Relaxed structures: P41212 Ti5Si4(100) on Pnnm NiSb2(101)

1 cell of Ti5Si4(100) on 2 of NiSb2(101), with [010] along [10-1]; the film is strained by +3.7% and −3.5% in the plane and +0.4% along its normal. The learned potential PET-MAD placed the film on the substrate, for up to three pairs of terminations. DFT then relaxed up to 6 Å on each side of the interface, with the rest of the substrate held and the rest of the film rigid, and the same atoms of each slab alone.

The interface (16 Ni, 32 Sb, 32 Si and 40 Ti atoms), relaxed in r2SCAN+rVV10:
120
Lattice="0 6.4464 0 -12.5889 0 0 0 0 38.4" pbc="T T F"
Sb -11.649 2.286 7.041
Sb -5.355 2.286 7.041
Sb -10.379 5.511 7.049
Sb -4.085 5.511 7.049
Ni -12.537 0.081 7.834
Ni -6.242 0.081 7.834
Ni -9.495 3.307 7.838
Ni -3.2 3.307 7.838
Sb -8.579 0.977 8.219
Sb -2.284 0.977 8.219
Sb -7.154 4.197 8.22
Sb -0.86 4.197 8.22
Sb -11.686 0.366 10.112
Sb -5.391 0.366 10.112
Sb -10.348 3.59 10.115
Sb -4.054 3.59 10.115
Ni -9.424 1.292 10.702
Ni -3.13 1.292 10.702
Ni -6.314 4.512 10.703
Ni -0.02 4.512 10.703
Sb -7.183 2.211 11.395
Sb -0.889 2.211 11.395
Sb -8.555 5.435 11.394
Sb -2.261 5.435 11.394
Sb -10.266 1.414 13.108
Sb -4.053 1.37 13.114
Sb -11.713 4.632 13.098
Sb -5.447 4.618 13.158
Ni -12.547 2.304 13.746
Ni -6.303 2.291 13.804
Ni -9.426 5.529 13.79
Ni -3.161 5.526 13.817
Sb -2.233 3.211 14.283
Sb -0.9 0.011 14.422
Sb -7.179 0.013 14.54
Sb -8.543 3.224 14.559
Sb -10.36 5.647 16.117
Sb -11.675 2.43 16.168
Sb -5.375 2.373 16.312
Ni -3.078 3.298 16.587
Sb -4.075 5.614 16.552
Ni -0.028 0.103 16.769
Ni -6.353 0.133 16.998
Ni -9.51 3.393 17.014
Sb -0.876 4.209 17.488
Sb -7.254 4.33 17.537
Sb -8.585 1.188 17.741
Sb -2.253 1.166 17.651
Ti -10.174 5.49 18.91
Si -12.502 0.308 18.989
Ti -3.383 3.492 18.974
Ti -4.772 0.451 19.237
Ti -11.054 2.4 19.209
Si -5.844 2.888 19.43
Ti -8.381 3.417 20.027
Si -7.372 5.75 19.994
Ti -0.591 4.566 20.13
Si -9.146 0.923 20.408
Ti -1.784 1.326 20.452
Si -3.091 5.381 20.53
Si -10.697 4.278 21.028
Si -4.249 2.321 21.095
Ti -11.518 0.222 21.306
Ti -6.71 1.365 21.291
Si -12.418 2.663 21.508
Ti -5.588 4.569 21.487
Si -1.306 5.817 22.165
Ti -9.943 2.289 22.337
Ti -8.795 5.548 22.388
Ti -3.677 0.373 22.469
Ti -2.493 3.542 22.503
Si -7.583 3.252 22.693
Si -6.178 0.039 23.339
Ti -0.475 1.309 23.441
Ti -11.916 4.56 23.424
Ti -5.234 2.45 23.575
Si -10.587 0.418 23.805
Si -4.444 4.874 23.811
Si -2.885 1.62 24.436
Si -9.304 3.629 24.392
Ti -2.076 5.662 24.629
Ti -7.951 1.341 24.745
Si -1.145 3.244 24.821
Ti -6.847 4.536 24.755
Si -12.324 0.038 25.469
Ti -3.62 3.603 25.747
Ti -4.82 0.323 25.754
Ti -11.104 2.343 25.798
Ti -9.936 5.516 25.804
Si -6.016 2.624 26.079
Si -7.432 5.886 26.679
Ti -1.667 1.337 26.794
Ti -0.563 4.574 26.792
Ti -8.366 3.462 26.875
Si -9.177 1.063 27.099
Si -3.027 5.509 27.165
Si -10.729 4.226 27.722
Si -4.307 2.224 27.752
Ti -11.517 0.211 27.953
Ti -5.628 4.544 28.045
Ti -6.767 1.343 28.108
Si -12.473 2.617 28.193
Si -1.29 5.898 28.826
Ti -8.766 5.599 28.94
Ti -2.511 3.584 29.04
Ti -9.977 2.284 29.141
Ti -3.688 0.358 29.238
Si -7.582 3.326 29.341
Ti -11.981 4.542 29.956
Si -6.244 6.354 30.067
Ti -0.368 1.305 30.222
Ti -5.32 2.37 30.293
Si -10.558 0.21 30.5
Si -4.449 4.705 30.517
Ti -8.073 1.467 31.003
Si -9.314 3.934 30.991
Si -2.779 1.813 31.113
Ti -2.155 5.669 31.233
Ti -6.863 4.381 31.444
Si -1.097 3.401 31.451

The strained slab of P41212 Ti5Si4(100) alone (32 Si and 40 Ti atoms), relaxed in r2SCAN+rVV10:
72
Lattice="0 6.4464 0 -12.5889 0 0 0 0 25.92" pbc="T T F"
Si -12.397 0.313 6.583
Ti -3.289 3.358 6.91
Ti -10.139 5.573 6.901
Ti -11.089 2.391 7.236
Si -5.766 2.857 7.197
Ti -4.74 0.44 7.354
Si -7.457 5.801 7.717
Ti -0.502 4.649 7.815
Ti -8.356 3.482 8.021
Si -9.124 1.022 8.194
Ti -1.738 1.276 8.156
Si -3.023 5.321 8.337
Si -10.693 4.31 8.914
Si -4.232 2.349 8.961
Ti -11.514 0.258 9.142
Ti -6.681 1.373 9.123
Ti -5.611 4.611 9.27
Si -12.492 2.72 9.35
Si -1.254 5.818 9.958
Ti -9.966 2.314 10.206
Ti -8.773 5.584 10.219
Ti -3.655 0.358 10.272
Ti -2.469 3.56 10.34
Si -7.571 3.268 10.542
Si -6.167 0.055 11.173
Ti -0.475 1.319 11.267
Ti -11.906 4.586 11.294
Ti -5.218 2.46 11.421
Si -10.58 0.429 11.64
Si -4.435 4.881 11.625
Si -9.295 3.644 12.224
Si -2.876 1.634 12.268
Ti -2.067 5.677 12.461
Ti -7.942 1.355 12.578
Ti -6.838 4.551 12.588
Si -1.136 3.258 12.654
Si -12.315 0.052 13.302
Ti -4.811 0.337 13.587
Ti -11.095 2.357 13.63
Ti -3.611 3.617 13.58
Ti -9.926 5.53 13.637
Si -6.007 2.638 13.911
Si -7.423 5.9 14.512
Ti -1.657 1.352 14.627
Ti -0.554 4.588 14.624
Ti -8.356 3.476 14.708
Si -9.168 1.077 14.931
Si -3.018 5.523 14.998
Si -4.298 2.238 15.585
Si -10.72 4.241 15.555
Ti -11.508 0.226 15.786
Ti -6.758 1.357 15.94
Ti -5.619 4.558 15.878
Si -12.464 2.631 16.026
Si -1.28 5.912 16.658
Ti -8.757 5.613 16.773
Ti -2.502 3.598 16.872
Ti -9.967 2.298 16.974
Ti -3.679 0.372 17.071
Si -7.572 3.34 17.174
Ti -11.972 4.556 17.789
Si -6.234 6.369 17.9
Ti -0.359 1.319 18.055
Ti -5.311 2.385 18.126
Si -10.549 0.225 18.333
Si -4.44 4.719 18.35
Ti -8.063 1.482 18.835
Si -9.305 3.948 18.824
Si -2.77 1.828 18.946
Ti -2.146 5.684 19.066
Si -1.088 3.415 19.283
Ti -6.854 4.396 19.276

The interface (16 Ni, 32 Sb, 32 Si and 40 Ti atoms), relaxed in r2SCAN+rVV10:
120
Lattice="0 6.4464 0 -12.5889 0 0 0 0 38.4" pbc="T T F"
Sb -11.649 2.286 6.99
Sb -5.355 2.286 6.99
Sb -10.379 5.511 6.997
Sb -4.085 5.511 6.997
Ni -12.537 0.081 7.782
Ni -6.242 0.081 7.782
Ni -9.495 3.307 7.787
Ni -3.2 3.307 7.787
Sb -8.579 0.977 8.168
Sb -2.284 0.977 8.168
Sb -7.154 4.197 8.168
Sb -0.86 4.197 8.168
Sb -11.686 0.366 10.061
Sb -5.391 0.366 10.061
Sb -10.348 3.59 10.063
Sb -4.054 3.59 10.063
Ni -9.424 1.292 10.651
Ni -3.13 1.292 10.651
Ni -6.314 4.512 10.652
Ni -0.02 4.512 10.652
Sb -7.183 2.211 11.344
Sb -0.889 2.211 11.344
Sb -8.555 5.435 11.342
Sb -2.261 5.435 11.342
Sb -4.072 1.337 13.065
Sb -10.257 1.413 13.06
Sb -11.699 4.64 13.061
Sb -5.434 4.602 13.093
Ni -12.523 2.297 13.657
Ni -6.308 2.3 13.781
Ni -9.424 5.54 13.756
Ni -3.143 5.512 13.809
Sb -2.208 3.175 14.117
Sb -0.856 0.032 14.422
Sb -7.151 0.008 14.456
Sb -8.555 3.245 14.485
Sb -11.751 2.495 16.097
Sb -10.344 5.757 16.145
Sb -5.408 2.436 16.375
Ni -3.088 3.437 16.372
Sb -4.117 5.698 16.435
Ni -6.362 0.131 16.913
Ni -0.01 0.274 16.898
Ni -9.559 3.384 16.923
Sb -0.938 4.439 17.241
Sb -2.274 1.28 17.4
Sb -7.344 4.338 17.545
Sb -8.581 1.052 17.59
Ti -3.367 3.626 18.77
Ti -11.167 4.945 18.84
Si -10.328 2.61 18.969
Ti -4.546 0.592 19.12
Si -12.008 0.892 19.125
Si -5.79 3.045 19.394
Si -0.897 3.943 19.831
Si -7.015 5.971 19.752
Ti -9.547 0.507 20.138
Ti -1.771 1.587 20.13
Ti -8.373 3.731 20.297
Si -2.701 5.552 20.262
Si -4.035 2.488 20.95
Ti -0.168 5.987 21.128
Ti -6.413 1.469 21.222
Ti -11.609 2.726 21.231
Ti -5.221 4.767 21.338
Si -10.371 5.029 21.437
Si -8.917 1.793 22.138
Ti -3.237 0.518 22.211
Ti -2.096 3.738 22.269
Ti -7.997 5.831 22.315
Si -0.77 1.393 22.609
Si -7.201 3.412 22.589
Si -12.08 4.661 23.143
Si -5.65 0.22 23.217
Ti -4.838 2.634 23.421
Ti -10.737 0.497 23.497
Ti -9.623 3.752 23.496
Si -3.904 5.06 23.635
Si -2.494 1.799 24.24
Ti -7.579 1.515 24.525
Ti -6.379 4.681 24.518
Ti -0.106 2.767 24.575
Ti -1.274 5.941 24.568
Si -8.775 5.66 24.85
Si -10.208 2.423 25.498
Ti -4.435 0.505 25.577
Ti -3.309 3.713 25.561
Ti -11.136 4.835 25.689
Si -11.926 0.799 25.889
Si -5.775 2.797 25.93
Si -0.911 4.034 26.52
Si -7.041 6.037 26.502
Ti -1.698 1.624 26.723
Ti -8.386 3.743 26.828
Ti -9.526 0.48 26.869
Si -2.639 5.666 26.955
Si -4.043 2.422 27.612
Ti -11.537 2.717 27.79
Ti -6.442 1.47 27.934
Ti -5.242 4.741 27.917
Ti -0.137 5.961 27.863
Si -10.326 4.984 28.186
Si -8.96 1.88 28.786
Ti -2.117 3.774 28.868
Ti -3.166 0.531 28.991
Ti -7.993 5.864 28.989
Si -0.716 1.506 29.169
Si -7.174 3.472 29.219
Si -12.096 4.496 29.825
Si -5.6 0.178 29.937
Ti -10.778 0.438 29.967
Ti -4.836 2.639 30.122
Ti -9.584 3.8 30.315
Si -3.934 4.97 30.435
Ti -1.2 6.085 30.807
Ti -7.552 1.54 30.899
Si -2.269 2.029 30.928
Ti -12.369 2.495 31.221
Ti -6.615 4.7 31.238
Si -8.867 5.909 31.512

The strained slab of P41212 Ti5Si4(100) alone (32 Si and 40 Ti atoms), relaxed in r2SCAN+rVV10:
72
Lattice="0 6.4464 0 -12.5889 0 0 0 0 25.92" pbc="T T F"
Ti -3.373 3.566 6.61
Si -10.14 2.577 6.655
Ti -11.283 4.795 6.839
Si -11.804 0.996 6.97
Ti -4.572 0.606 7.107
Si -5.814 3.118 7.08
Si -0.968 3.903 7.545
Si -7.035 5.819 7.582
Ti -9.389 0.44 7.803
Ti -1.796 1.565 7.785
Si -2.732 5.522 7.998
Ti -8.434 3.717 8.12
Si -4.068 2.505 8.728
Ti -0.175 5.979 8.826
Ti -6.429 1.444 8.952
Ti -11.59 2.746 9.037
Ti -5.253 4.753 9.153
Si -10.379 5.059 9.234
Ti -3.269 0.518 9.949
Si -8.962 1.777 9.868
Ti -2.125 3.731 10.022
Ti -8.002 5.817 10.128
Si -0.807 1.388 10.337
Si -7.221 3.38 10.371
Si -12.097 4.674 10.92
Si -5.662 0.226 10.998
Ti -4.853 2.633 11.2
Ti -10.753 0.501 11.278
Ti -9.643 3.743 11.268
Si -3.909 5.063 11.408
Si -2.516 1.793 12.008
Ti -7.601 1.509 12.293
Ti -0.127 2.762 12.343
Ti -6.401 4.675 12.286
Ti -1.296 5.935 12.336
Si -8.797 5.654 12.618
Ti -4.457 0.499 13.345
Si -10.23 2.417 13.266
Ti -3.331 3.708 13.329
Ti -11.158 4.829 13.457
Si -11.948 0.793 13.657
Si -5.797 2.791 13.698
Si -0.933 4.028 14.288
Si -7.062 6.031 14.27
Ti -1.72 1.618 14.491
Ti -9.547 0.474 14.637
Ti -8.407 3.737 14.595
Si -2.661 5.66 14.723
Si -4.065 2.417 15.38
Ti -11.559 2.711 15.558
Ti -0.159 5.955 15.631
Ti -6.464 1.464 15.702
Ti -5.263 4.736 15.685
Si -10.348 4.979 15.954
Si -8.982 1.874 16.554
Ti -2.139 3.768 16.636
Ti -3.188 0.525 16.759
Ti -8.015 5.859 16.757
Si -0.738 1.501 16.937
Si -7.196 3.466 16.987
Si -12.118 4.49 17.593
Si -5.622 0.173 17.705
Ti -10.8 0.432 17.735
Ti -4.858 2.634 17.89
Ti -9.605 3.794 18.083
Si -3.956 4.964 18.203
Ti -1.222 6.079 18.575
Ti -7.574 1.534 18.667
Si -2.291 2.023 18.696
Ti -12.391 2.49 18.989
Ti -6.636 4.694 19.006
Si -8.889 5.903 19.28

The interface (16 Ni, 32 Sb, 32 Si and 40 Ti atoms), relaxed in r2SCAN+rVV10:
120
Lattice="0 6.4464 0 -12.5889 0 0 0 0 38.4" pbc="T T F"
Sb -11.649 2.286 6.671
Sb -5.355 2.286 6.671
Sb -10.379 5.511 6.679
Sb -4.085 5.511 6.679
Ni -12.537 0.081 7.464
Ni -6.242 0.081 7.464
Ni -9.495 3.307 7.468
Ni -3.2 3.307 7.468
Sb -8.579 0.977 7.849
Sb -2.284 0.977 7.849
Sb -7.154 4.197 7.85
Sb -0.86 4.197 7.85
Sb -11.686 0.366 9.743
Sb -5.391 0.366 9.743
Sb -10.348 3.59 9.745
Sb -4.054 3.59 9.745
Ni -9.424 1.292 10.333
Ni -3.13 1.292 10.333
Ni -6.314 4.512 10.333
Ni -0.02 4.512 10.333
Sb -7.183 2.211 11.025
Sb -0.889 2.211 11.025
Sb -8.555 5.435 11.024
Sb -2.261 5.435 11.024
Sb -11.643 4.611 12.741
Sb -5.479 4.645 12.726
Sb -10.2 1.443 12.779
Sb -4.025 1.415 12.804
Ni -3.211 5.499 13.363
Ni -9.418 5.575 13.444
Ni -12.518 2.315 13.453
Ni -6.279 2.371 13.506
Sb -0.941 0.021 13.719
Sb -7.201 0.07 14.056
Sb -2.194 3.269 14.06
Sb -8.493 3.355 14.219
Sb -11.354 2.739 15.739
Sb -4.204 5.518 15.738
Ni -0.183 0.791 15.908
Sb -5.41 2.672 16.079
Ni -6.249 0.348 16.31
Sb -10.415 6.116 16.353
Sb -0.906 4.872 16.457
Ni -9.2 3.686 16.694
Sb -2.56 1.088 16.92
Ni -3.34 3.581 17.388
Sb -8.188 1.371 17.476
Sb -6.957 4.767 17.575
Si -1.189 2.847 18.193
Ti -11.474 3.997 18.18
Ti -12.493 0.63 18.401
Si -8.987 3.655 19.055
Ti -2.014 5.022 19.076
Ti -9.793 6.039 19.196
Si -4.475 4.18 19.459
Ti -3.103 1.787 19.556
Si -10.646 2.018 19.562
Si -5.697 0.631 20.086
Si -12.13 5.206 20.211
Ti -8.105 1.633 20.324
Ti -0.366 2.828 20.492
Ti -7.083 4.848 20.511
Si -1.282 0.36 20.66
Si -2.717 3.752 21.206
Ti -5.082 2.659 21.446
Ti -11.403 0.733 21.509
Ti -10.219 3.916 21.512
Ti -3.921 5.977 21.573
Si -8.997 6.221 21.735
Si -7.59 2.976 22.376
Ti -1.917 1.784 22.517
Ti -6.65 0.579 22.628
Ti -0.727 4.936 22.573
Si -11.994 2.616 22.93
Si -5.864 4.603 22.851
Si -4.312 1.435 23.494
Si -10.698 5.863 23.472
Ti -3.503 3.845 23.699
Ti -9.388 1.706 23.806
Ti -8.256 4.939 23.796
Si -2.564 6.255 23.889
Si -1.155 3.014 24.537
Ti -6.239 2.73 24.822
Ti -5.04 5.896 24.815
Ti -12.523 0.709 24.865
Ti -11.355 3.983 24.871
Si -7.436 0.428 25.146
Si -8.869 3.638 25.795
Ti -3.095 1.72 25.873
Ti -1.97 4.928 25.858
Ti -9.797 6.05 25.985
Si -10.607 1.994 26.196
Si -4.424 4.006 26.214
Si -5.714 0.813 26.783
Si -12.15 5.281 26.82
Ti -0.352 2.853 27.042
Ti -7.054 4.959 27.102
Ti -8.193 1.687 27.164
Si -1.306 0.448 27.275
Si -2.704 3.618 27.91
Ti -10.19 3.898 28.054
Ti -5.112 2.68 28.214
Ti -3.941 5.946 28.17
Ti -11.403 0.781 28.277
Si -9.007 6.17 28.467
Si -7.637 3.097 29.081
Ti -0.841 4.999 29.068
Ti -6.658 0.636 29.267
Ti -1.772 1.75 29.314
Si -5.853 4.693 29.465
Si -11.996 2.867 29.605
Si -10.696 5.559 30.102
Si -4.24 1.385 30.218
Ti -9.331 1.552 30.245
Ti -3.57 3.85 30.367
Ti -8.194 5.054 30.61
Si -2.641 6.147 30.647
Ti -6.174 2.77 31.169
Ti -5.261 5.88 31.499
Si -7.463 0.696 31.809

The strained slab of P41212 Ti5Si4(100) alone (32 Si and 40 Ti atoms), relaxed in r2SCAN+rVV10:
72
Lattice="0 6.4464 0 -12.5889 0 0 0 0 28" pbc="T T F"
Si -1.154 2.746 6.961
Ti -11.55 3.999 7.338
Ti -12.456 0.681 7.672
Si -8.928 3.775 8.22
Ti -1.867 4.814 8.194
Ti -9.847 6.057 8.451
Ti -3.003 1.946 8.603
Si -10.523 2.079 8.623
Si -4.36 4.356 8.728
Si -5.732 0.599 9.245
Si -12.126 5.217 9.362
Ti -8.062 1.707 9.494
Ti -0.36 2.828 9.559
Si -1.348 0.349 9.747
Ti -7.121 4.896 9.758
Si -2.693 3.766 10.385
Ti -11.412 0.777 10.624
Ti -5.068 2.673 10.564
Ti -10.241 3.951 10.669
Ti -3.901 6.01 10.784
Si -9.011 6.286 10.917
Si -7.597 3.006 11.553
Ti -1.903 1.783 11.659
Ti -0.735 4.956 11.732
Ti -6.645 0.605 11.799
Si -5.852 4.619 12.02
Si -12.017 2.651 12.055
Si -4.307 1.463 12.649
Si -10.714 5.899 12.627
Ti -3.493 3.865 12.87
Ti -9.388 1.732 12.975
Ti -8.263 4.971 12.955
Si -2.562 6.277 13.049
Si -1.152 3.036 13.697
Ti -12.521 0.731 14.025
Ti -6.237 2.752 13.982
Ti -11.352 4.005 14.031
Ti -5.037 5.918 13.975
Si -7.433 0.45 14.306
Ti -3.093 1.742 15.034
Si -8.866 3.66 14.955
Ti -1.967 4.95 15.018
Ti -9.794 6.072 15.146
Si -10.604 2.016 15.356
Si -4.421 4.027 15.374
Si -5.711 0.835 15.943
Si -12.148 5.303 15.98
Ti -0.349 2.874 16.202
Ti -8.191 1.709 16.324
Ti -7.051 4.981 16.263
Si -1.304 0.47 16.435
Si -2.702 3.64 17.07
Ti -10.188 3.92 17.214
Ti -3.939 5.968 17.33
Ti -11.4 0.803 17.438
Ti -5.109 2.702 17.374
Si -9.004 6.192 17.628
Si -7.634 3.119 18.241
Ti -0.839 5.021 18.228
Ti -6.655 0.658 18.427
Ti -1.769 1.772 18.474
Si -5.85 4.715 18.625
Si -11.993 2.889 18.765
Si -10.693 5.581 19.262
Si -4.238 1.407 19.378
Ti -9.329 1.574 19.405
Ti -3.567 3.872 19.528
Ti -8.191 5.076 19.77
Si -2.638 6.169 19.807
Ti -6.171 2.792 20.329
Ti -5.259 5.901 20.659
Si -7.46 0.718 20.969
